Relaxed crystal structures

Tb2PbTe (I41/amd), relaxed in HSE06:
{"group": "I4_1/amd", "origin": 2, "cell": {"a": 6.229, "c": 12.522}, "sites": [["Tb", "8e", 0, 0.25, 0.1211], ["Pb", "4a", 0, 0.75, 0.125], ["Te", "4b", 0, 0.25, 0.375]]}

Tb2PbTe (R-3m), relaxed in HSE06:
{"group": "R-3m", "cell": {"a": 4.424, "c": 21.676}, "sites": [["Pb", "3a", 0, 0, 0], ["Te", "3b", 0, 0, 0.5], ["Tb", "6c", 0, 0, 0.2543]]}
